Relaxed structures from a DFT study of these cases:
- tetraisopropoxohafnium adsorbed on a full inhibitor layer of (dimethylamino)trimethylsilane (bound by SiMe3(NMe2) + H* → SiC3H9* + C2H7N; 2.8 per nm²) on amorphous SiO2 with 4.1 OH per nm²
- the reaction O-H* + Hf(OiPr)4 → O-Hf(OiPr)3* + iPrOH (Hf(OiPr)4 = tetraisopropoxohafnium) at a full inhibitor layer of (dimethylamino)trimethylsilane (bound by SiMe3(NMe2) + H* → SiC3H9* + C2H7N; 2.8 per nm²) on amorphous SiO2 with 4.1 OH per nm²
- the reaction O-[C3H9Si]* + Hf(OiPr)4 → O-Hf(OiPr)3* + [C3H9Si]OiPr (Hf(OiPr)4 = tetraisopropoxohafnium) at a full inhibitor layer of (dimethylamino)trimethylsilane (bound by SiMe3(NMe2) + H* → SiC3H9* + C2H7N; 2.8 per nm²) on amorphous SiO2 with 4.1 OH per nm²
- tetraisopropoxohafnium adsorbed on a full inhibitor layer of (dimethylamino)trimethylsilane (bound by SiMe3(NMe2) + H* → SiC3H9* + C2H7N; 2.8 per nm²), less one molecule per cell, on amorphous SiO2 with 4.1 OH per nm²
- the reaction O-H* + Hf(OiPr)4 → O-Hf(OiPr)3* + iPrOH (Hf(OiPr)4 = tetraisopropoxohafnium) at a full inhibitor layer of (dimethylamino)trimethylsilane (bound by SiMe3(NMe2) + H* → SiC3H9* + C2H7N; 2.8 per nm²), less one molecule per cell, on amorphous SiO2 with 4.1 OH per nm²
- the reaction O-[C3H9Si]* + Hf(OiPr)4 → O-Hf(OiPr)3* + [C3H9Si]OiPr (Hf(OiPr)4 = tetraisopropoxohafnium) at a full inhibitor layer of (dimethylamino)trimethylsilane (bound by SiMe3(NMe2) + H* → SiC3H9* + C2H7N; 2.8 per nm²), less one molecule per cell, on amorphous SiO2 with 4.1 OH per nm²

They can include metastable forms and reference structures, such as a clean host or a free molecule. Learned potentials proposed many of the starting structures, and made any amorphous part.

A slab (C18H56HfO63Si32), relaxed in r2SCAN+rVV10 with the first 34 atoms held:
170
Lattice="12.0481 0 0 -0.1842 12.0409 0 0 0 30" pbc="T T F"
H 6.495 8.504 6
H 1.397 2.37 6.221
H 5.891 4.253 6.189
H 11.44 11.547 6.236
O 0.269 11.591 6.618
O 0.771 2.226 6.933
O 8.161 3.645 7.092
H 10.633 4.226 7.212
Si 6.606 3.958 7.436
Si 6.571 8.685 7.449
Si 0.771 0.764 7.654
O 7.192 10.182 7.744
H 2.94 4.14 7.884
Si 9.444 3.98 8.027
O 5.941 2.668 8.148
O 7.549 7.546 8.092
O 5.076 8.57 8.086
O 2.237 0.405 8.21
O 6.488 5.182 8.481
O 9.145 0.083 8.704
O 11.695 0.874 8.784
O 9.067 5.368 8.81
O 3.884 10.753 8.875
O 9.703 2.679 8.951
Si 7.654 6.183 8.968
Si 7.948 10.878 9.001
Si 3.326 0.06 9.346
Si 10.2 1.178 9.301
Si 4.285 9.267 9.312
O 8.806 9.659 9.647
O 2.968 8.441 9.835
O 6.863 11.426 10.101
O 5.329 9.28 10.562
O 2.308 11.819 10.685
Si 3.013 4.304 9.326
O 3.036 5.9 9.457
O 4.47 1.161 9.661
Si 5.356 2.515 9.657
O 4.373 3.741 9.99
O 1.792 3.618 10.141
O 7.317 6.459 10.522
Si 2.858 7.021 10.574
O 6.538 2.634 10.765
O 10.349 1.12 10.908
Si 9.225 9.484 11.201
O 1.412 6.773 11.272
O 10.702 10.056 11.431
O 11.734 3.313 11.553
O 4.139 7.037 11.588
Si 1.304 3.339 11.663
O 9.041 7.971 11.714
Si 7.119 11.465 11.723
O 9.027 3.187 11.767
Si 10.453 2.398 11.915
Si 4.987 8.398 11.919
Si 7.59 2.452 11.978
Si 7.707 7.078 11.955
Si 2.022 0.312 12.131
O 7.904 0.871 12.065
O 8.21 10.357 12.087
O 1.958 1.942 12.199
O 0.362 11.803 12.41
O 6.424 7.942 12.531
O 1.752 4.584 12.638
Si 1.203 6.123 12.751
Si 11.371 10.641 12.782
O 5.941 11.193 12.809
O 4.001 9.257 12.87
O 8.061 5.954 13.045
O 2.834 11.687 13.226
O 10.721 1.893 13.414
O 11.77 6.066 13.405
O 0.085 9.337 13.37
O 7.03 2.834 13.452
O 1.935 7.257 13.681
O 10.268 11.327 13.761
Si 3.371 10.32 13.919
Si 1.1 8.521 14.324
Si 10.225 0.755 14.448
Si 5.951 11.277 14.458
Si 8.451 5.988 14.628
O 8.686 1.141 14.801
Si 7.269 1.922 14.79
O 9.795 6.87 14.845
O 2.198 9.605 14.784
O 6.121 0.796 14.857
H 4.114 3.129 14.918
H 4.976 4.671 14.851
Si 11.347 6.467 14.947
H 6.635 7.25 14.938
O 4.525 10.708 14.964
O 8.831 4.549 15.226
O 7.122 10.455 15.177
O 7.209 6.659 15.436
H 3.525 7.527 15.448
O 0.157 7.814 15.443
H 9.627 9.182 15.363
C 4.479 3.965 15.521
H 1.055 3.01 15.659
H 8.164 4.037 15.719
O 11.08 0.758 15.787
H 3.609 4.468 15.95
H 1.951 1.515 15.971
O 11.77 5.388 16.05
O 7.051 2.845 16.104
H 4.887 8.439 16.114
H 4.816 6.675 16.284
C 4.225 7.589 16.278
C 9.577 9.643 16.348
C 1.304 2.271 16.426
H 10.308 10.451 16.375
Si 7.855 10.251 16.672
Si 5.632 3.373 16.855
Si 11.794 1.494 17.084
H 10.367 3.502 17.068
H 9.889 8.886 17.071
H 2.167 9.382 17.141
H 8.64 0.589 17.183
H 4.642 1.117 17.167
H 1.87 2.78 17.207
H 6.838 8.053 17.341
H 6.668 5.532 17.503
O 2.412 6.783 17.586
C 3.471 7.721 17.592
C 7.843 11.851 17.63
H 7.012 0.195 17.742
Hf 0.652 6.057 17.713
C 6.895 9.064 17.739
C 4.878 1.967 17.812
C 10.609 2.731 17.804
H 0.578 11.407 17.834
C 2.914 9.105 17.883
H 5.883 9.429 17.928
H 3.703 9.86 17.862
C 6.166 4.715 18.024
H 9.68 2.252 18.121
C 0.092 0.106 18.28
H 3.946 2.3 18.275
H 8.905 7.04 18.287
H 4.15 7.444 18.412
H 5.299 5.133 18.544
H 11.026 11.633 18.538
H 5.538 1.626 18.613
H 8.228 11.653 18.636
H 11.058 3.217 18.673
O 11.504 7.188 18.696
H 7.404 9.016 18.707
H 6.848 4.316 18.779
O 1.007 4.582 18.909
H 2.444 9.119 18.869
H 9.454 5.505 18.974
H 0.545 0.454 19.21
C 9.254 6.556 19.201
H 3.014 4.371 19.261
H 9.89 9.258 19.256
H 1.913 2.181 19.585
C 10.513 7.243 19.706
C 2.066 4.319 19.819
H 8.453 6.601 19.942
C 10.278 8.69 20.104
C 1.901 2.921 20.385
H 11.212 9.154 20.424
H 2.221 6.374 20.474
H 10.892 6.695 20.581
H 0.948 2.842 20.913
C 2.088 5.38 20.908
H 9.558 8.751 20.923
H 2.709 2.687 21.081
H 1.147 5.364 21.462
H 2.907 5.201 21.608

A slab (C9H36O60Si32), relaxed in r2SCAN+rVV10 with the first 34 atoms held:
137
Lattice="12.0481 0 0 -0.1842 12.0409 0 0 0 27.5" pbc="T T F"
H 6.495 8.504 6
H 1.397 2.37 6.221
H 5.891 4.253 6.189
H 11.44 11.547 6.235
O 0.269 11.591 6.618
O 0.771 2.226 6.933
O 8.161 3.645 7.092
H 10.633 4.226 7.212
Si 6.606 3.958 7.436
Si 6.571 8.685 7.449
Si 0.771 0.764 7.654
O 7.192 10.182 7.743
H 2.94 4.14 7.884
Si 9.444 3.98 8.027
O 5.941 2.668 8.148
O 7.549 7.546 8.092
O 5.076 8.57 8.086
O 2.237 0.405 8.21
O 6.488 5.182 8.481
O 9.145 0.083 8.704
O 11.695 0.874 8.784
O 9.067 5.368 8.81
O 3.884 10.753 8.875
O 9.703 2.679 8.951
Si 7.654 6.183 8.968
Si 7.948 10.878 9
Si 3.326 0.06 9.347
Si 10.2 1.178 9.301
Si 4.285 9.267 9.312
O 8.806 9.659 9.647
O 2.968 8.441 9.835
O 6.863 11.426 10.101
O 5.329 9.28 10.562
O 2.308 11.819 10.685
Si 3.013 4.303 9.327
O 3.042 5.899 9.452
O 4.472 1.16 9.661
Si 5.356 2.515 9.656
O 4.373 3.739 9.991
O 1.795 3.617 10.148
O 7.29 6.452 10.516
Si 2.86 7.019 10.569
O 6.543 2.639 10.757
O 10.337 1.1 10.907
Si 9.212 9.48 11.212
O 1.414 6.773 11.258
O 10.692 10.015 11.503
O 11.738 3.276 11.555
O 4.138 7.038 11.584
O 9.041 3.187 11.745
Si 1.306 3.326 11.668
O 9.007 7.962 11.703
Si 7.114 11.476 11.719
Si 10.451 2.375 11.916
Si 7.671 7.078 11.943
Si 4.971 8.406 11.919
Si 7.601 2.464 11.964
Si 1.994 0.294 12.13
O 7.898 0.881 12.071
O 8.203 10.369 12.091
O 1.97 1.929 12.2
O 0.31 11.832 12.374
O 6.41 7.962 12.53
O 1.717 4.583 12.642
Si 1.185 6.13 12.736
Si 11.378 10.641 12.829
O 5.916 11.215 12.782
O 3.991 9.258 12.878
O 7.987 5.952 13.046
O 11.728 6.133 13.334
O 2.742 11.624 13.255
O 10.689 1.88 13.424
O 7.069 2.879 13.438
O 0.179 9.397 13.422
O 1.945 7.224 13.684
O 10.296 11.32 13.847
Si 3.353 10.288 13.955
Si 1.133 8.483 14.364
Si 5.928 11.326 14.427
Si 10.208 0.765 14.493
Si 8.351 6.164 14.621
H 4.248 3.537 14.651
O 9.715 7.038 14.718
O 6.083 0.854 14.803
O 8.663 1.156 14.828
Si 7.256 1.955 14.775
H 5.205 5.018 14.771
H 6.631 7.555 14.809
H 1.892 1.807 14.933
Si 11.244 6.539 14.86
O 2.27 9.505 14.882
O 4.519 10.74 14.956
O 7.122 10.537 15.147
H 0.798 3.185 15.158
C 4.611 4.301 15.342
O 7.116 6.921 15.35
O 8.72 4.796 15.391
O 0.138 7.757 15.416
C 1.369 2.412 15.678
H 8.041 4.167 15.714
H 3.738 4.832 15.73
O 11.023 0.865 15.857
H 10.565 4.78 15.927
O 11.388 5.292 15.875
O 7.022 2.921 16.055
H 2.127 2.919 16.277
H 9.302 8.645 16.314
H 9.974 10.272 16.391
H 1.334 11.291 16.546
Si 5.604 3.564 16.731
Si 0.266 1.378 16.758
C 9.237 9.598 16.834
Si 7.535 10.322 16.766
H 4.387 1.404 16.918
H 6.219 8.239 17.131
H 8.531 0.572 17.344
C 0.966 11.903 17.373
H 6.778 0.454 17.541
H 6.739 5.641 17.468
H 5.252 9.684 17.464
C 4.662 2.213 17.598
C 6.246 9.239 17.561
C 7.535 11.958 17.663
H 11.146 3.282 17.835
H 9.524 9.437 17.878
H 2.013 0.135 17.987
H 3.741 2.629 18.015
C 6.185 4.835 17.951
H 0.307 11.278 17.981
C 11.629 2.365 18.178
H 5.233 1.793 18.428
H 5.33 5.286 18.461
H 6.459 9.136 18.629
H 10.895 1.782 18.739
H 6.825 4.381 18.712
H 7.662 11.765 18.732
H 0.375 2.656 18.871

A slab (C21H64HfO64Si32), relaxed in r2SCAN+rVV10 with the first 34 atoms held:
182
Lattice="12.0481 0 0 -0.1842 12.0409 0 0 0 30" pbc="T T F"
H 6.495 8.504 6
H 1.397 2.37 6.221
H 5.891 4.253 6.189
H 11.44 11.547 6.236
O 0.269 11.591 6.618
O 0.771 2.226 6.933
O 8.161 3.645 7.092
H 10.633 4.226 7.212
Si 6.606 3.958 7.436
Si 6.571 8.685 7.449
Si 0.771 0.764 7.654
O 7.192 10.182 7.744
H 2.94 4.14 7.884
Si 9.444 3.98 8.027
O 5.941 2.668 8.148
O 7.549 7.546 8.092
O 5.076 8.57 8.086
O 2.237 0.405 8.21
O 6.488 5.182 8.481
O 9.145 0.083 8.704
O 11.695 0.874 8.784
O 9.067 5.368 8.81
O 3.884 10.753 8.875
O 9.703 2.679 8.951
Si 7.654 6.183 8.968
Si 7.948 10.878 9.001
Si 3.326 0.06 9.346
Si 10.2 1.178 9.301
Si 4.285 9.267 9.312
O 8.806 9.659 9.647
O 2.968 8.441 9.835
O 6.863 11.426 10.101
O 5.329 9.28 10.562
O 2.308 11.819 10.685
Si 3.024 4.299 9.32
O 3.106 5.895 9.423
O 4.477 1.151 9.658
Si 5.361 2.506 9.657
O 4.364 3.717 10.002
O 1.779 3.646 10.129
O 7.323 6.437 10.531
Si 2.882 7.009 10.535
O 6.548 2.633 10.749
O 10.328 1.101 10.907
O 1.404 6.76 11.15
Si 9.174 9.477 11.225
O 11.704 3.284 11.528
O 10.647 10.03 11.521
Si 1.268 3.331 11.635
O 4.126 7.036 11.589
O 9.006 7.959 11.746
Si 7.095 11.498 11.724
O 9.025 3.189 11.767
Si 10.43 2.371 11.923
Si 4.985 8.394 11.919
Si 7.58 2.466 11.984
Si 7.684 7.051 11.975
Si 1.956 0.303 12.107
O 7.917 0.889 12.055
O 8.144 10.349 12.099
O 1.934 1.94 12.175
O 0.265 11.857 12.337
O 6.407 7.913 12.531
O 1.65 4.602 12.61
Si 1.126 6.151 12.621
Si 11.339 10.679 12.828
O 5.883 11.305 12.786
O 4.024 9.259 12.886
O 8.001 5.906 13.072
O 11.643 6.232 13.149
O 2.682 11.593 13.216
O 10.722 1.865 13.42
O 6.991 2.901 13.42
O 0.161 9.451 13.43
O 1.887 7.229 13.59
Si 3.341 10.293 13.93
O 10.281 11.337 13.88
H 4.368 3.445 14.332
Si 1.109 8.487 14.312
H 5.079 6.03 14.447
Si 5.872 11.441 14.433
Si 10.151 0.797 14.497
H 2.616 3.399 14.536
Si 8.619 5.624 14.537
H 3.579 1.93 14.722
O 9.314 4.167 14.698
H 3.983 7.348 14.74
O 8.61 1.184 14.764
Si 7.234 2.077 14.836
Si 11.342 6.441 14.759
O 6.061 0.946 14.856
C 3.557 3.002 14.918
O 9.76 6.73 14.884
O 2.286 9.449 14.852
O 4.451 10.844 14.932
C 4.689 6.683 15.235
O 7.016 10.595 15.178
H 1.333 11.863 15.197
H 11.55 4.306 15.26
H 6.577 6.088 15.333
O 0.118 7.724 15.351
O 11.922 5.148 15.549
H 9.359 3.978 15.668
O 7.424 5.759 15.661
H 5.463 7.328 15.667
H 3.075 5.461 15.795
O 10.935 0.939 15.891
H 1.883 1.302 16.05
O 7.068 3.013 16.093
C 1.572 0.269 16.19
H 8.946 8.712 16.207
H 11.023 9.939 16.174
C 3.946 5.901 16.296
Si 3.78 3.36 16.734
H 2.16 11.772 16.743
O 4.737 4.776 16.836
Si 7.209 10.345 16.822
Si 11.938 0.147 16.95
H 2.838 7.601 16.962
H 7.577 7.892 16.957
C 8.196 8.79 16.995
H 9.174 0.032 17.134
H 1.53 4.458 17.131
C 11.305 10.392 17.125
H 4.928 9.396 17.257
H 3.901 1.082 17.414
H 5.548 1.708 17.411
O 9.146 4.441 17.443
H 10.555 6.698 17.402
C 3.452 6.809 17.399
H 0.115 9.832 17.508
H 7.609 0.652 17.623
C 2.167 3.714 17.61
Hf 7.18 4.404 17.605
H 4.98 11.127 17.572
C 8.055 11.8 17.615
C 4.521 1.946 17.668
H 1.599 2.784 17.666
H 11.151 4.268 17.733
C 5.547 10.198 17.661
H 10.478 10.241 17.819
H 4.291 7.274 17.913
H 8.724 8.76 17.95
H 2.846 6.269 18.123
C 10.292 4.713 18.248
C 10.511 6.21 18.374
H 11.857 2.068 18.533
C 11.783 0.983 18.602
H 2.359 4.024 18.641
O 6.837 6.051 18.596
H 4.443 2.104 18.744
H 5.705 10.01 18.728
H 8.271 11.546 18.657
H 11.444 6.416 18.905
H 9.684 6.654 18.931
H 10.814 0.748 19.05
H 5.852 7.778 19.013
O 6.918 3.209 19.094
H 0.513 0.635 19.287
H 9.858 3.027 19.525
C 6.288 6.92 19.546
H 6.032 0.743 19.621
C 10.145 4.075 19.615
H 4.503 5.706 19.669
H 8.12 8.017 19.914
H 11.085 4.137 20.169
H 9.373 4.594 20.184
H 7.635 0.924 20.344
C 5.181 6.232 20.34
C 6.589 1.224 20.424
C 6.49 2.741 20.351
H 5.436 3.036 20.475
C 7.367 7.462 20.473
H 4.606 6.963 20.914
H 5.602 5.506 21.036
H 7.864 6.642 20.997
H 6.929 8.13 21.218
H 6.2 0.87 21.381
H 7.35 4.444 21.382
H 8.31 2.964 21.496
C 7.294 3.361 21.486
H 6.826 3.129 22.445

A slab (C15H48HfO63Si31), relaxed in r2SCAN+rVV10 with the first 34 atoms held:
158
Lattice="12.0481 0 0 -0.1842 12.0409 0 0 0 30" pbc="T T F"
H 6.495 8.504 6
H 1.397 2.37 6.221
H 5.891 4.253 6.189
H 11.44 11.547 6.235
O 0.269 11.591 6.618
O 0.771 2.226 6.933
O 8.161 3.645 7.092
H 10.633 4.226 7.212
Si 6.606 3.958 7.436
Si 6.571 8.685 7.449
Si 0.771 0.764 7.654
O 7.192 10.182 7.744
H 2.94 4.14 7.884
Si 9.444 3.98 8.027
O 5.941 2.668 8.148
O 7.549 7.546 8.092
O 5.076 8.57 8.086
O 2.237 0.405 8.21
O 6.488 5.182 8.481
O 9.145 0.083 8.704
O 11.695 0.874 8.784
O 9.067 5.368 8.81
O 3.884 10.753 8.875
O 9.703 2.679 8.951
Si 7.654 6.183 8.968
Si 7.948 10.878 9.001
Si 3.326 0.06 9.346
Si 10.2 1.178 9.301
Si 4.285 9.267 9.312
O 8.806 9.659 9.647
O 2.968 8.441 9.835
O 6.863 11.426 10.101
O 5.329 9.28 10.562
O 2.308 11.819 10.685
Si 3.012 4.299 9.328
O 3.029 5.895 9.463
O 4.471 1.161 9.661
Si 5.356 2.515 9.654
O 4.373 3.74 9.991
O 1.794 3.607 10.146
O 7.31 6.453 10.522
Si 2.857 7.023 10.573
O 6.553 2.642 10.741
O 10.354 1.107 10.904
Si 9.194 9.481 11.219
O 1.41 6.79 11.27
O 10.673 10.025 11.498
O 11.737 3.288 11.565
O 4.131 7.041 11.591
Si 1.304 3.325 11.666
O 9.015 7.963 11.73
Si 7.109 11.492 11.718
O 9.051 3.189 11.763
Si 10.459 2.371 11.925
Si 7.608 2.455 11.949
Si 4.982 8.4 11.923
O 7.946 0.882 12.017
Si 7.677 7.077 11.957
Si 1.998 0.299 12.126
O 8.167 10.354 12.098
O 1.969 1.933 12.209
O 0.313 11.834 12.355
O 6.413 7.943 12.527
O 1.717 4.587 12.635
Si 1.186 6.131 12.739
Si 11.397 10.634 12.808
O 5.898 11.321 12.786
O 4.021 9.259 12.895
O 7.988 5.927 13.043
O 2.747 11.611 13.233
O 11.73 6.137 13.349
O 10.732 1.842 13.417
O 7.031 2.837 13.41
O 0.219 9.386 13.363
O 1.943 7.216 13.703
O 10.347 11.285 13.87
Si 3.367 10.295 13.954
Si 1.144 8.499 14.35
Si 5.911 11.392 14.436
Si 10.215 0.737 14.479
Si 8.588 5.739 14.526
O 8.651 1.072 14.727
Si 7.29 1.96 14.774
O 9.319 4.311 14.789
H 3.442 4.364 14.836
O 9.723 6.862 14.816
O 6.083 0.899 14.903
Si 11.308 6.527 14.897
O 2.277 9.515 14.882
O 4.509 10.786 14.962
O 7.111 10.56 15.09
H 1.899 0.423 15.317
H 1.637 2.168 15.292
H 8.761 3.739 15.358
O 0.116 7.819 15.41
H 6.508 6.195 15.491
O 7.405 5.839 15.648
H 3.6 6.701 15.647
H 1.942 4.804 15.678
C 3.013 4.642 15.802
H 11.066 4.562 15.76
O 10.957 0.895 15.882
C 1.716 1.296 15.946
O 11.64 5.324 15.928
O 7.322 2.989 16
H 9.417 8.81 16.024
H 9.952 10.456 16.349
C 3.696 5.874 16.362
H 3.15 3.808 16.495
O 5.089 5.614 16.502
H 2.601 1.429 16.573
C 9.28 9.666 16.684
Si 7.524 10.249 16.679
H 6.346 8.056 16.761
Si 0.171 1.03 16.941
Hf 6.363 4.279 17.213
C 6.333 8.98 17.34
H 5.311 9.368 17.318
H 0.271 10.626 17.28
H 8.299 0.518 17.399
H 6.571 0.224 17.623
H -0.038 3.426 17.615
H 2.047 6.541 17.58
C 3.107 6.301 17.694
H 8.997 6.992 17.654
H 9.589 9.372 17.69
C 7.377 11.809 17.696
C 0.122 11.497 17.923
H 9.621 4.615 18.011
C 11.813 2.454 18.073
H 3.628 7.179 18.08
O 5.232 3.085 18.174
H 10.756 2.415 18.351
H 3.201 5.489 18.42
H 6.572 8.716 18.374
H 4.606 1.191 18.538
O 7.65 4.899 18.489
H 11.277 11.318 18.526
C 9.302 6.632 18.636
H 0.978 11.556 18.602
H 2.689 2.783 18.698
H 7.553 11.567 18.749
C 9.019 5.148 18.762
H 10.369 6.833 18.759
H 0.346 2.404 18.997
C 4.713 2.141 19.081
H 8.747 7.189 19.395
C 3.341 2.593 19.551
H 6.661 1.644 19.861
H 3.425 3.515 20.131
C 9.361 4.6 20.135
H 2.879 1.829 20.18
C 5.683 1.951 20.234
H 9.119 3.538 20.194
H 10.425 4.725 20.343
H 5.801 2.891 20.779
H 5.317 1.189 20.924
H 8.789 5.128 20.901

A molecule (C6H16OSi), relaxed in r2SCAN+rVV10:
24
C6H16OSi
Si 0.013 -1.172 0.011
C 1.22 -2.414 0.683
H 1.337 -2.299 1.762
H 0.888 -3.436 0.488
H 2.204 -2.289 0.226
C -1.669 -1.38 0.799
H -2.106 -2.348 0.543
H -2.37 -0.61 0.469
H -1.601 -1.323 1.888
C -0.151 -1.333 -1.844
H 0.819 -1.232 -2.335
H -0.815 -0.57 -2.259
H -0.564 -2.306 -2.12
C -0.272 2.324 1.297
C 0.013 1.532 0.035
C 0.918 2.279 -0.927
O 0.644 0.304 0.4
H -0.753 3.275 1.061
H 0.663 2.526 1.823
H -0.924 1.759 1.964
H -0.942 1.322 -0.471
H 1.878 2.481 -0.447
H 0.471 3.229 -1.226
H 1.102 1.683 -1.822
